Relaxed crystal structures

Ti12Ga8N3 (R32), relaxed in r2SCAN:
{"group": "R32", "cell": {"a": 9.67, "c": 11.87}, "sites": [["Ti", "18f", 0.8563, 0.8013, 0.8866], ["Ti", "9d", 0.4201, 0, 0], ["Ti", "9e", 0.8354, 0, 0.5], ["Ga", "6c", 0, 0, 0.3006], ["Ga", "18f", 0.7854, 0.0771, 0.2694], ["N", "9e", 0.2483, 0, 0.5]]}

Ca2GaPbN (P21/m), relaxed in r2SCAN:
{"group": "P2_1/m", "cell": {"a": 7.172, "b": 3.643, "c": 8.814, "beta": 108.26}, "sites": [["Ca", "2e", 0.1258, 0.25, 0.4147], ["Ca", "2e", 0.2901, 0.25, 0.8223], ["Ga", "2e", 0.5258, 0.25, 0.3937], ["Pb", "2e", 0.795, 0.25, 0.8759], ["N", "2e", 0.7862, 0.25, 0.3779]]}

Ca2GaPbN (P21/m), relaxed in r2SCAN:
{"group": "P2_1/m", "cell": {"a": 8.194, "b": 3.703, "c": 8.03, "beta": 112.76}, "sites": [["Ca", "2e", 0.1149, 0.25, 0.4073], ["Ca", "2e", 0.2649, 0.25, 0.8471], ["Pb", "2e", 0.5001, 0.25, 0.3231], ["Ga", "2e", 0.8978, 0.25, 0.9394], ["N", "2e", 0.8084, 0.25, 0.3773]]}

Ca2GaPbN (P21/m), relaxed in r2SCANh:
{"group": "P2_1/m", "cell": {"a": 7.164, "b": 3.652, "c": 8.787, "beta": 108.49}, "sites": [["Ca", "2e", 0.1255, 0.25, 0.4149], ["Ca", "2e", 0.2903, 0.25, 0.8231], ["Ga", "2e", 0.5257, 0.25, 0.3934], ["Pb", "2e", 0.7946, 0.25, 0.8749], ["N", "2e", 0.7855, 0.25, 0.3773]]}

Ca2GaGeN (P21/m), relaxed in r2SCAN:
{"group": "P2_1/m", "cell": {"a": 7.331, "b": 3.818, "c": 7.861, "beta": 100.15}, "sites": [["Ca", "2e", 0.1222, 0.25, 0.3729], ["Ca", "2e", 0.2748, 0.25, 0.8048], ["Ga", "2e", 0.5632, 0.25, 0.4362], ["Ge", "2e", 0.8939, 0.25, 0.9599], ["N", "2e", 0.8113, 0.25, 0.407]]}
